Relaxed structures: amorphous SiO2/HfO2 with an oxide layer of 50% In and 50% P

Each slab has the added oxide between SiO2 below and HfO2 above. Learned potentials melted, quenched and relaxed it. DFT then relaxed only its middle, for up to 12 steps.

A slab (Hf24In4O112P4Si24), relaxed in r2SCAN:
168
Lattice="10.5 0 0 0 10.5 0 0 0 30" pbc="T T F"
O 4.412 6.795 5.364
O 7.144 5.593 5.465
O 6.762 8.245 5.504
O 9.366 8.758 5.512
O 7.743 0.365 5.698
O 1.712 7.989 5.694
O 9.973 4.476 5.947
O 1.966 5.513 5.9
Si 6.051 6.814 5.879
Si 2.872 6.86 6.085
Si 7.913 9.271 6.093
O 7.751 3.126 6.243
Si 8.308 4.665 6.269
Si 0.274 8.526 6.332
O 5.55 1.588 6.374
Si 7.18 1.645 6.573
Si 0.908 4.649 6.806
O 0.64 10.018 6.823
O 3.124 0.401 6.924
O 1.903 3.441 7.329
Si 4.538 0.977 7.492
O 5.881 6.712 7.491
O 10.245 7.582 7.532
O 8.402 5.485 7.666
O 3.268 7.054 7.662
O 7.734 9.245 7.741
Si 1.796 0.036 7.794
O 4.245 4.676 7.867
O 7.498 1.3 8.151
O 0.429 5.288 8.238
Si 4.544 6.226 8.249
Si 3.195 3.532 8.341
Si 9.655 6.299 8.317
O 5.365 10.351 8.342
O 4.045 2.17 8.45
O 1.057 1.199 8.689
Si 6.973 10.341 8.7
O 2.264 9.379 8.84
O 9.227 6.598 9.809
O 4.728 6.661 9.769
O 2.986 3.966 9.879
O 9.455 1.952 10.146
Si 0.458 1.355 10.182
O 7.287 10.075 10.248
Si 1.738 9.201 10.449
O 0.613 10.352 10.777
O 8.472 4.3 11.089
Si 8.531 5.934 11.102
O 0.967 7.913 11.147
O 1.28 2.338 11.165
Si 5.454 6.498 11.204
O 7.054 6.542 11.184
Si 8.601 2.681 11.342
Si 3.603 4.323 11.316
O 3.094 9.389 11.258
O 7.143 1.917 11.411
Si 6.832 0.331 11.623
O 5.084 4.936 11.559
O 2.61 5.488 11.837
O 5.313 10.439 11.924
O 4.954 7.726 12.114
O 3.463 3.036 12.321
O 9.444 6.506 12.313
Si 4.288 9.211 12.327
Si 1.952 2.49 12.623
Si 0.217 7.531 12.562
O 9.384 2.405 12.713
O 7.726 10.264 12.876
O 1.282 3.895 13.387
Si 2.139 5.387 13.375
O 1.907 1.159 13.492
O 10.303 8.759 13.538
O 1.097 6.577 13.555
O 3.804 9.38 13.825
In 0.187 0.264 14.226
In 9.79 3.713 14.223
O 3.298 5.369 14.433
P 7.457 9.937 14.412
O 7.455 8.436 14.634
O 6.265 0.214 14.898
O 7.913 3.965 14.936
In 4.125 0.365 15.135
O 8.785 10.324 15.131
O 10.481 2.094 15.232
In 4.501 4.142 15.434
O 8.489 6.284 15.48
O 4.023 2.281 15.68
Hf 9.324 8.16 15.733
O 6.072 5.394 15.779
P 7.585 5.129 15.903
O 0.6 9.627 16.091
O 0.556 6.967 16.279
O 0.134 4.521 16.509
O 3.069 9.839 16.679
P 0.911 5.753 17.082
Hf 0.031 2.48 17.165
O 2.395 5.284 17.195
P 1.652 10.111 17.153
O 1.473 1.129 17.282
O 7.906 4.742 17.355
O 8.636 8.277 17.494
O 8.851 1.709 17.619
O 1.318 9.526 18.539
O 0.625 6.015 18.612
O 0.932 3.173 18.884
O 6.499 2.838 19.031
O 6.43 6.537 19.044
Hf 2.44 4.633 19.217
O 7.011 9.971 19.183
Hf 7.909 1.349 19.307
Hf 7.886 8.037 19.32
O 3.853 3.395 19.355
Hf 7.499 4.691 19.356
O 8.79 6.135 20.041
O 8.817 3.292 20.069
O 9.676 0.843 20.162
O 3.421 5.953 20.207
O 4.335 8.463 20.24
O 9.637 8.482 20.232
O 4.279 0.976 20.487
Hf 0.634 9.899 20.455
Hf 0.131 2.696 20.641
Hf 5.202 2.698 20.59
Hf 0.149 6.631 20.587
Hf 5.149 6.717 20.622
Hf 5.476 9.962 20.634
O 1.125 4.687 20.982
O 6.272 4.691 21.01
O 1.451 1.175 21.116
O 6.783 1.26 21.133
O 1.442 8.132 21.11
O 6.76 8.182 21.141
O 0.192 2.945 22.723
O 5.438 2.946 22.747
O 0.19 6.444 22.723
O 5.437 6.446 22.746
O 0.19 9.944 22.723
O 5.437 9.945 22.747
O 2.72 2.938 22.932
O 7.965 2.948 22.93
O 2.719 6.44 22.93
O 7.964 6.445 22.931
O 2.72 9.941 22.932
O 7.962 9.946 22.933
Hf 1.605 1.19 23.211
Hf 6.849 1.196 23.228
Hf 1.605 4.69 23.208
Hf 6.849 4.695 23.229
Hf 1.604 8.191 23.208
Hf 6.849 8.194 23.228
Hf 4.185 2.939 24.33
Hf 9.442 2.945 24.311
Hf 4.184 6.44 24.328
Hf 9.442 6.444 24.31
Hf 4.185 9.939 24.33
Hf 9.441 9.944 24.311
O 0.232 1.194 24.678
O 5.48 1.193 24.703
O 8.294 1.197 24.745
O 0.235 4.691 24.679
O 3.037 4.69 24.746
O 5.48 4.693 24.704
O 8.295 4.697 24.747
O 0.234 8.195 24.677
O 3.037 8.189 24.746
O 5.48 8.191 24.703
O 8.295 8.194 24.745
O 3.037 1.189 24.751

A slab (Hf24In4O112P4Si24), relaxed in r2SCAN:
168
Lattice="10.5 0 0 0 10.5 0 0 0 30" pbc="T T F"
O 4.008 6.889 5.461
O 0.987 2.714 5.599
O 1.86 5.415 5.587
O 1.375 8.033 5.645
O 0.278 0.039 5.792
O 5.607 4.732 5.831
O 6.736 7.254 5.846
O 9.162 8.438 5.999
Si 2.464 6.873 6.058
O 5.872 1.86 6.182
Si 0.933 4.253 6.221
Si 5.41 6.345 6.155
O 9.908 4.815 6.326
Si 0.179 8.973 6.298
O 6.916 9.828 6.444
Si 1.073 1.298 6.451
Si 6.163 3.413 6.648
Si 7.649 8.38 6.637
O 2.594 0.757 6.672
O 7.766 3.491 6.667
Si 6.219 0.589 7.179
Si 8.824 4.387 7.467
O 1.383 4.031 7.75
O 2.664 7.051 7.678
O 5.21 6.527 7.754
O 4.829 0.07 7.875
O 0.377 8.959 7.896
O 0.527 1.597 7.981
Si 3.307 0.58 8.127
O 5.564 3.476 8.149
O 8.032 5.595 8.146
O 7.77 8.082 8.247
O 7.292 1.156 8.291
Si 3.836 6.4 8.605
O 3.392 2.081 8.749
Si 0.557 3.048 8.729
O 9.531 3.603 8.707
O 3.46 4.846 8.727
Si 4.21 3.451 9.013
O 2.446 10.055 9.089
Si 7.894 6.778 9.191
Si 1.062 9.322 9.299
O 9.328 6.774 9.925
Si 7.119 0.871 9.963
O 4.126 7.106 10.017
O 1.231 7.93 10.092
O 1.098 3.272 10.249
O 6.704 6.519 10.226
O 0.232 10.287 10.304
O 5.722 0.199 10.367
O 4.595 3.396 10.539
O 8.231 10.328 10.687
Si 0.068 7.116 10.846
O 7.205 2.255 10.862
Si 5.352 6.85 11.085
O 0.881 5.811 11.345
Si 9.634 9.99 11.439
Si 1.2 4.22 11.582
O 9.889 8.332 11.87
Si 4.313 4.08 11.951
O 4.876 5.578 11.976
O 5.66 8.011 12.093
O 2.696 4.04 12.216
In 5.699 9.975 12.266
Si 6.788 2.543 12.418
O 0.052 3.766 12.636
O 9.772 0.251 12.834
O 5.322 3.162 12.841
O 9.003 5.956 12.81
O 7.913 3.521 12.999
O 6.78 1.11 13.236
O 3.885 10.275 13.213
Si 9.195 4.424 13.314
In 9.527 7.514 13.937
O 6.663 9.169 14.367
In 0.322 0.436 14.534
O 0.595 8.637 14.621
P 3.708 10.097 14.707
O 2.082 5.687 14.814
O 9.456 4.467 14.895
O 2.407 0.369 15.111
O 3.479 8.623 15.088
O 0.921 2.442 15.172
In 6.716 0.994 15.332
O 4.792 0.232 15.554
Hf 0.775 4.443 15.622
Hf 1.889 7.466 15.642
O 8.399 7.908 15.603
P 6.994 8.465 15.654
O 8.795 1.14 15.828
O 6.364 2.894 16.172
O 3.893 2.67 16.321
O 0.199 6.35 16.378
O 6.068 7.426 16.399
O 0.356 0.278 16.738
Hf 2.168 1.765 16.728
O 6.78 9.554 16.821
P 5.174 2.907 17.124
P 9.543 0.958 17.189
O 1.609 3.709 17.395
O 1.996 7.639 17.654
Si 5.955 8.391 17.821
O 4.955 4.231 17.896
O 5.412 1.756 18.137
O 9.974 2.169 18.075
O 8.633 0.258 18.181
O 2.747 0.787 18.273
Hf 0.156 6.804 18.328
O 4.45 8.515 18.267
O 9.676 8.41 18.47
O 9.786 4.933 18.556
O 6.934 8.084 19.016
Hf 1.033 3.991 19.312
O 1.716 5.918 19.52
Hf 3.001 7.786 19.46
O 6.803 5.468 19.605
Hf 5.039 4.865 19.814
O 7.474 2.796 19.933
Hf 8.973 1.4 19.955
Hf 8.539 8.695 20.024
O 1.946 9.276 20.044
Hf 5.914 1.399 20.052
O 1.974 2.55 20.101
Hf 8.517 4.792 20.108
O 7.349 0.06 20.248
Hf 2.6 0.627 20.202
O 4.5 0.025 20.52
O 4.355 6.6 20.454
O 9.411 6.697 20.47
O 4.813 3.073 20.615
O 9.937 3.233 20.559
O 9.89 10.226 20.602
O 3.277 1.399 22.221
O 8.527 1.402 22.21
O 3.276 4.898 22.221
O 8.53 4.904 22.207
O 3.273 8.405 22.222
O 8.527 8.412 22.207
O 0.558 1.403 22.413
O 5.805 1.4 22.415
O 0.559 4.9 22.409
O 5.805 4.903 22.407
O 0.556 8.404 22.414
O 5.802 8.403 22.409
Hf 4.691 3.151 22.701
Hf 9.944 3.151 22.692
Hf 4.69 6.652 22.702
Hf 9.946 6.652 22.691
Hf 4.688 10.152 22.704
Hf 9.942 10.155 22.695
Hf 2.028 1.399 23.807
Hf 7.282 1.401 23.798
Hf 2.027 4.897 23.805
Hf 7.281 4.903 23.792
Hf 2.026 8.401 23.808
Hf 7.28 8.403 23.794
O 3.325 3.147 24.177
O 0.88 3.152 24.229
O 6.135 3.155 24.223
O 8.575 3.153 24.163
O 0.883 6.649 24.223
O 3.325 6.65 24.178
O 6.136 6.654 24.221
O 8.578 6.655 24.16
O 6.134 10.15 24.227
O 0.881 10.153 24.228
O 3.324 10.15 24.183
O 8.576 10.155 24.17

A slab (Hf24In4O112P4Si24), relaxed in r2SCAN:
168
Lattice="10.5 0 0 0 10.5 0 0 0 30" pbc="T T F"
O 7.545 0.778 5.393
O 10.329 0.141 5.509
O 1.851 8.677 5.621
O 4.796 1.503 5.737
O 2.401 5.958 5.839
O 2.276 0.732 5.887
O 6.737 3.185 5.905
Si 8.825 0.057 6.121
Si 6.364 1.635 6.15
O 4.416 7.71 6.122
O 8.548 8.969 6.116
Si 1.202 10.078 6.214
O 6.147 5.694 6.317
Si 2.773 7.508 6.274
O 2.776 3.269 6.397
Si 3.366 1.736 6.504
Si 2.027 4.667 6.807
O 0.393 4.509 6.853
Si 6.69 4.343 7.017
O 9.346 6.672 7.057
Si 5.548 6.995 7.078
Si 8.456 7.984 7.382
O 8.212 4.478 7.56
O 6.854 7.806 7.59
O 8.913 0.657 7.653
O 6.475 1.238 7.732
Si 9.656 5.201 7.668
O 0.888 9.844 7.805
O 2.497 7.604 7.874
O 3.584 1.217 8.019
O 5.593 3.934 8.16
O 2.55 5.073 8.295
O 4.798 6.534 8.439
Si 7.773 1.135 8.716
O 9.142 8.653 8.687
Si 3.217 6.475 8.785
Si 0.05 9.358 9.107
O 10.115 5.268 9.216
O 7.602 2.584 9.467
Si 4.003 0.971 9.554
Si 6.095 3.295 9.623
O 0.89 3.006 9.845
O 4.532 9.969 9.776
O 7.651 0.019 9.855
O 0.104 0.287 9.951
O 5.02 2.156 10.054
O 0.685 8.183 10.053
O 2.888 6.87 10.326
O 2.64 1.091 10.433
Si 0.128 4.35 10.448
Si 1.102 1.49 10.491
O 6.217 4.442 10.746
Si 1.418 7.099 11.019
O 0.881 5.564 11.249
O 5.417 6.93 11.228
In 4.937 8.849 11.368
O 9.542 3.656 11.458
Si 7.761 10.402 11.458
O 8.295 8.889 11.749
Si 6.159 5.657 11.846
O 8.666 1.093 12.042
O 0.692 1.686 12.05
O 6.265 0.038 12.082
O 7.68 6.219 12.157
Si 9.723 2.283 12.32
O 1.471 7.8 12.493
Si 8.14 7.63 12.787
O 5.508 5.101 13.23
O 4.578 8.805 13.406
O 9.556 7.345 13.473
O 7.17 2.831 13.588
In 5.708 1.299 13.7
O 4.309 2.724 13.657
O 9.65 2.663 13.897
Si 0.627 7.482 13.862
O 7.014 8.156 13.853
Si 4.749 4.141 14.309
O 1.147 5.988 14.31
P 5.687 8.748 14.462
P 8.269 2.84 14.635
O 3.421 5.069 14.682
O 5.982 10.179 14.971
O 0.668 8.458 15.132
O 8.402 4.104 15.449
P 2.099 5.353 15.422
O 8.098 1.565 15.465
O 5.29 7.803 15.565
O 5.515 3.828 15.707
O 1.405 3.997 15.698
In 10.128 4.572 16.5
O 8.406 9.292 16.501
O 2.138 6.242 16.614
Hf 10.011 8.33 16.798
O 9.397 6.46 17.065
Hf 7.97 0.643 17.233
O 4.898 1.344 17.236
In 5.439 7.439 17.557
Hf 5.473 3.582 17.679
O 4.715 5.535 17.752
O 9.77 0.725 17.926
O 4.249 9.315 17.909
O 7.228 2.314 18.066
P 4.875 0.214 18.234
O 9.677 3.906 18.324
O 7.276 7.531 18.504
O 6.405 10.293 18.513
O 3.604 3.565 18.592
O 0.111 8.79 18.658
O 6.969 4.617 18.809
Hf 8.56 5.886 18.992
O 3.857 0.562 19.393
Hf 3.63 5.612 19.542
O 0.122 5.878 19.536
O 4.757 7.362 19.614
Hf 10.476 0.503 19.747
O 1.391 1.995 19.894
Hf 7.418 2.997 20.032
O 5.537 2.318 20.091
Hf 0.165 3.73 20.063
O 2.32 7.237 20.096
Hf 3.566 8.913 20.137
Hf 7.222 8.73 20.154
O 9.247 2.045 20.255
Hf 3.546 2.586 20.274
Hf 0.338 7.693 20.315
O 8.735 7.303 20.469
O 2.081 4.422 20.607
O 1.623 9.751 20.622
O 8.802 9.927 20.562
O 8.755 4.542 20.681
O 4.894 4.72 20.685
O 5.414 9.568 20.754
O 0.074 3.32 22.287
O 3.575 3.319 22.284
O 7.077 3.321 22.282
O 0.067 8.571 22.28
O 3.576 8.57 22.28
O 7.086 8.572 22.28
O 0.074 0.598 22.474
O 3.575 0.595 22.475
O 7.077 0.598 22.471
O 0.072 5.846 22.476
O 3.574 5.844 22.477
O 7.075 5.847 22.471
Hf 1.822 4.73 22.77
Hf 5.325 4.731 22.766
Hf 8.823 4.729 22.767
Hf 1.822 9.984 22.763
Hf 5.328 9.982 22.761
Hf 8.825 9.979 22.765
Hf 0.074 2.064 23.869
Hf 3.575 2.067 23.866
Hf 7.077 2.065 23.865
Hf 0.071 7.318 23.864
Hf 3.575 7.317 23.863
Hf 7.077 7.317 23.862
O 1.825 3.36 24.242
O 5.326 3.359 24.237
O 8.821 3.357 24.241
O 1.821 8.61 24.231
O 5.327 8.61 24.231
O 8.825 8.609 24.242
O 1.824 0.918 24.29
O 5.326 0.918 24.289
O 8.825 0.914 24.292
O 1.823 6.171 24.291
O 5.325 6.169 24.29
O 8.822 6.165 24.292

A slab (Hf24In4O112P4Si24), relaxed in r2SCAN:
168
Lattice="10.5 0 0 0 10.5 0 0 0 30" pbc="T T F"
O 3.939 5.173 5.434
O 6.318 6.711 5.411
O 8.316 8.392 5.589
O 9.181 1.003 5.731
O 1.421 1.264 5.665
O 1.202 4.577 5.729
O 3.978 0.631 5.865
O 8.992 4.563 5.927
O 10.44 6.802 5.937
O 5.67 9.144 5.897
O 0.269 9.429 5.865
O 6.534 1.057 6.089
Si 5.37 5.598 6.102
Si 0.126 0.5 6.248
Si 6.825 8.054 6.172
O 6.305 4.277 6.259
Si 2.709 4.539 6.321
Si 9.786 8.22 6.295
Si 10.389 5.257 6.41
Si 5.329 0.082 6.54
Si 2.78 1.459 6.534
O 3.137 3.019 6.618
Si 7.97 1.132 6.812
Si 7.769 4.099 6.917
O 8.038 2.604 7.447
O 4.993 6.322 7.503
O 2.613 5.385 7.705
O 7.034 8.044 7.801
O 0.086 0.824 7.86
O 9.595 8.329 7.911
O 8.042 10.459 7.924
O 2.591 0.856 8.035
O 10.423 5.112 8.044
O 5.168 0.045 8.163
O 7.86 4.992 8.267
Si 3.793 6.082 8.546
Si 8.206 8.943 8.489
Si 1.27 0.757 8.961
Si 9.235 4.966 9.136
O 3.309 7.417 9.287
O 4.448 5.06 9.629
Si 5.126 0.221 9.804
O 1.264 9.865 9.761
O 1.062 2.039 9.906
O 9.472 3.658 10.014
O 8.152 8.796 10.075
O 6.619 0.557 10.276
O 9.066 6.148 10.253
O 9.154 1.135 10.518
O 4.257 1.463 10.499
O 4.623 9.32 10.488
Si 10.165 2.386 10.667
Si 3.737 7.981 10.755
Si 5.086 5.29 11.097
O 6.693 5.49 11.219
Si 1.202 9.411 11.316
Si 7.737 1.018 11.351
Si 8.192 5.978 11.615
O 4.477 6.755 11.559
O 2.392 8.353 11.573
Si 8.671 8.881 11.591
O 10.272 8.752 11.683
O 4.741 3.877 11.843
Si 4.181 2.345 11.876
O 7.371 2.386 12.038
O 1.419 0.208 12.207
O 0.079 2.556 12.22
O 8.031 10.18 12.295
O 8.098 7.517 12.37
O 2.686 2.457 12.455
O 8.881 5.098 12.733
Si 1.308 1.686 12.838
O 5.005 1.455 13.05
In 7.716 3.656 13.615
O 1.089 1.446 14.392
P 5.229 1.832 14.551
O 8.588 2.006 14.591
O 5.735 3.247 14.638
O 6.9 5.378 14.566
In 7.866 7.141 14.624
O 6.362 0.935 15.168
O 3.927 1.613 15.279
O 6.554 8.579 15.309
O 1.444 3.974 15.632
O 3.81 4.854 15.707
P 7.823 1.446 15.773
Hf 2.068 1.812 16.008
In 5.791 5.025 16.27
O 8.418 0.215 16.398
O 8.722 6.726 16.393
P 2.535 4.593 16.484
O 7.554 2.619 16.735
O 5.185 7.029 16.739
P 5.834 8.428 16.668
O 4.866 9.586 16.874
O 2.265 0.28 17.106
O 2.841 3.262 17.363
O 2.171 5.749 17.415
O 6.926 8.431 17.847
O 6.955 4.888 18.045
Hf 8.37 6.566 18.265
O 10.111 1.967 18.387
In 8.411 9.991 18.446
Hf 8.375 3.128 18.616
O 9.551 4.933 18.648
Hf 3.489 10.1 18.55
O 4.755 1.371 18.711
O 9.531 8.266 18.683
O 4.272 4.84 18.872
O 4.448 8.272 18.901
O 7.652 1.286 18.974
Hf 3.224 6.694 19.012
O 2.034 8.659 19.075
Hf 3.377 2.825 19.286
O 2.334 1.044 19.632
O 6.992 6.653 19.954
Hf 0.46 1.569 20.115
O 7 3.279 20.145
O 1.653 3.452 20.072
Hf 5.851 4.936 20.139
O 1.65 6.411 20.156
Hf 0.409 8.279 20.175
Hf 6.081 1.233 20.252
Hf 0.272 4.913 20.277
Hf 5.864 8.347 20.289
O 7.118 9.861 20.27
O 10.151 10.188 20.535
O 9.656 3.151 20.705
O 4.478 6.584 20.742
O 9.709 6.651 20.742
O 4.589 10.143 20.673
O 4.608 3.1 20.788
O 0.458 1.381 22.356
O 5.709 1.382 22.358
O 0.459 4.891 22.354
O 5.709 4.887 22.358
O 0.46 8.388 22.355
O 5.709 8.388 22.358
O 8.43 4.891 22.55
O 3.181 1.391 22.551
O 8.431 1.392 22.551
O 3.182 4.891 22.552
O 3.181 8.39 22.551
O 8.433 8.389 22.551
Hf 4.296 3.141 22.844
Hf 9.544 3.142 22.84
Hf 4.296 6.642 22.841
Hf 9.547 6.641 22.839
Hf 4.297 10.141 22.841
Hf 9.547 10.141 22.839
Hf 1.711 1.388 23.94
Hf 6.961 1.388 23.942
Hf 1.71 4.89 23.94
Hf 6.961 4.89 23.942
Hf 1.711 8.389 23.94
Hf 6.963 8.389 23.941
O 0.418 3.142 24.31
O 5.668 3.14 24.315
O 0.417 6.642 24.312
O 5.668 6.644 24.314
O 0.417 10.14 24.312
O 5.669 10.141 24.314
O 2.859 3.14 24.368
O 8.109 3.142 24.367
O 2.859 6.64 24.365
O 8.11 6.638 24.366
O 2.858 10.14 24.364
O 8.11 10.139 24.364

A slab (Hf24In4O112P4Si24), relaxed in r2SCAN:
168
Lattice="10.5 0 0 0 10.5 0 0 0 30" pbc="T T F"
O 1.486 5.811 5.277
O 2.027 2.975 5.533
O 1.448 0.438 5.57
O 0.643 8.482 5.633
O 3.98 1.221 5.948
O 9.312 0.175 5.951
O 10.128 4.132 6.03
Si 1.259 4.335 5.99
O 6.756 0.891 6.114
Si 1.515 7.2 6.186
O 5.111 9.277 6.194
Si 0.287 9.986 6.193
Si 2.407 1.551 6.266
O 3.102 7.544 6.399
Si 5.26 0.381 6.519
Si 8.188 0.898 6.926
Si 4.492 8.036 7.078
O 7.865 5.227 7.206
O 8.543 2.497 7.252
Si 9.067 4.085 7.285
O 5.612 6.841 7.273
O 1.867 4.511 7.493
O 0.76 6.857 7.592
O 0.387 9.993 7.816
O 2.063 1.444 7.897
O 5.217 0.581 8.119
Si 6.961 6.324 8.072
O 8.077 10.421 8.271
Si 0.943 5.465 8.413
O 10.018 4.666 8.536
O 7.754 7.709 8.505
O 4.125 8.691 8.534
Si 0.948 0.635 8.817
Si 7.723 9.152 9.248
Si 4.861 9.972 9.227
O 10.313 1.672 9.371
O 6.644 5.446 9.407
O 6.245 9.387 9.825
O 1.513 5.792 9.879
O 1.682 10.341 9.975
O 8.262 3.412 10.277
O 4.161 0.123 10.484
Si 9.374 2.247 10.623
O 8.65 9.012 10.602
Si 7.118 4.542 10.681
O 8.467 0.972 11.103
O 5.744 3.872 11.255
Si 1.177 6.539 11.273
O 1.765 8.055 11.264
Si 1.572 9.634 11.396
O 10.101 6.588 11.54
O 10.382 2.578 11.836
O 7.716 5.548 11.789
Si 8.971 10.081 11.773
O 0.123 10.054 11.99
Si 4.102 0.327 12.066
O 4.417 1.844 12.385
O 1.947 5.767 12.446
O 2.589 10.342 12.44
Si 5.116 3.283 12.641
Si 8.892 6.298 12.601
O 5.134 9.877 12.889
O 3.819 4.123 13.185
O 8.396 7.664 13.272
O 8.722 10.349 13.377
In 10.39 1.369 13.483
Si 2.434 4.789 13.604
O 6.334 3.209 13.66
O 9.483 5.297 13.722
O 1.193 3.85 14.107
Si 5.278 9.876 14.493
O 9.273 2.767 14.569
Si 10.133 4.163 14.642
O 2.852 5.763 14.887
O 5.391 8.233 14.937
In 8.233 8.828 14.922
O 1.21 0.889 15.007
O 6.713 10.418 15.04
In 7.098 2.155 15.151
O 4.114 0.122 15.27
O 0.947 7.273 15.684
P 2.266 6.618 16.018
O 10.215 4.699 16.145
O 3.352 7.742 16.242
O 8.352 7.244 16.437
P 4.915 7.925 16.4
O 9.207 10.045 16.385
P 1.411 1.032 16.492
O 5.494 2.328 16.464
O 8.108 1.826 16.913
O 2.361 2.159 16.946
O 5.584 6.689 16.936
Hf 4.662 0.814 17.144
O 0.029 1.515 17.149
Hf 10.002 6.416 17.097
P 9.124 0.786 17.235
O 5.134 9.16 17.237
O 1.825 10.225 17.161
O 2.125 5.812 17.286
Hf 7.141 6.544 18.408
O 8.905 5.417 18.571
O 8.931 0.417 18.736
O 6.024 0.574 18.75
O 0.466 7.325 18.661
O 3.571 1.098 18.903
O 8.431 8.087 18.997
Hf 2.325 2.859 19.066
O 3.504 4.515 19.066
O 3.016 8.016 19.19
In 2.048 9.932 19.255
O 0.89 4.257 19.352
Hf 2.103 6.152 19.411
O 6 7.93 19.392
Hf 7.161 9.633 19.526
O 6.243 5.301 19.587
O 1.032 1.459 19.716
Hf 9.698 4.707 20.429
Hf 9.904 7.864 20.437
O 0.457 9.582 20.49
Hf 9.864 0.934 20.583
Hf 4.853 1.082 20.557
Hf 4.86 4.372 20.575
Hf 4.458 8.191 20.612
O 5.903 2.711 20.698
O 3.299 2.732 20.942
O 9.056 2.809 20.874
O 0.674 6.26 20.877
O 3.604 6.281 20.994
O 5.846 9.827 21.014
O 8.524 9.847 21.033
O 3.336 9.888 21.006
O 8.583 6.306 21.062
O 4.542 1.041 22.675
O 9.789 1.051 22.663
O 4.546 4.544 22.672
O 9.791 4.548 22.666
O 4.546 8.036 22.678
O 9.793 8.045 22.667
O 2.015 1.036 22.859
O 7.261 1.051 22.866
O 2.016 4.536 22.86
O 7.264 4.553 22.871
O 2.02 8.035 22.866
O 7.264 8.048 22.87
Hf 8.377 9.8 23.15
Hf 3.132 2.788 23.152
Hf 8.377 2.801 23.151
Hf 3.134 6.284 23.155
Hf 8.379 6.3 23.155
Hf 3.132 9.787 23.157
Hf 0.542 1.039 24.247
Hf 0.543 4.537 24.25
Hf 5.793 1.046 24.26
Hf 5.793 4.546 24.262
Hf 0.544 8.037 24.251
Hf 5.795 8.044 24.264
O 4.499 2.796 24.629
O 9.749 2.796 24.623
O 4.496 6.288 24.637
O 9.747 6.295 24.628
O 4.496 9.793 24.636
O 9.746 9.8 24.621
O 1.691 2.785 24.673
O 6.942 2.797 24.682
O 1.688 6.284 24.674
O 6.941 6.3 24.688
O 1.687 9.786 24.674
O 6.939 9.798 24.679
